Relaxed surfaces of ScMn6Sn7 (R3m)

Miller indices refer to the conventional cell with roughly a = 5.5 Å, c = 31.9 Å. A slab's termination, or an adsorbate's site, needn't be the most stable one. Unless it was free, the lattice is the bulk crystal's, which may come from another functional.

A (0001) slab (12 Mn, 2 Sc and 14 Sn atoms), relaxed in r2SCAN with the first 6 atoms held:
28
Lattice="5.5511 0 0 0 9.5969 0 0 0 24.3296" pbc="T T F"
Sc 0 3.19 11.953
Sc 2.776 7.988 11.953
Sn 2.776 1.586 12.07
Sn 2.776 4.722 12.053
Sn 0 6.384 12.07
Sn 0 9.521 12.053
Sn 2.776 4.471 7.456
Sn 0 9.269 7.456
Sn 0 3.222 8.884
Sn 2.776 8.021 8.884
Mn 1.36 0.803 9.774
Mn 4.191 0.803 9.774
Mn 2.776 3.119 9.824
Mn 1.416 5.602 9.774
Mn 4.135 5.602 9.774
Mn 0 7.917 9.824
Mn 1.394 0.726 14.329
Mn 4.157 0.726 14.329
Mn 1.382 5.524 14.329
Mn 4.169 5.524 14.329
Mn 2.776 3.129 14.36
Mn 0 7.927 14.36
Sn 0 3.144 14.954
Sn 2.776 7.943 14.954
Sn 2.776 1.486 16.749
Sn 2.776 4.7 16.734
Sn 0 6.285 16.749
Sn 0 9.498 16.734
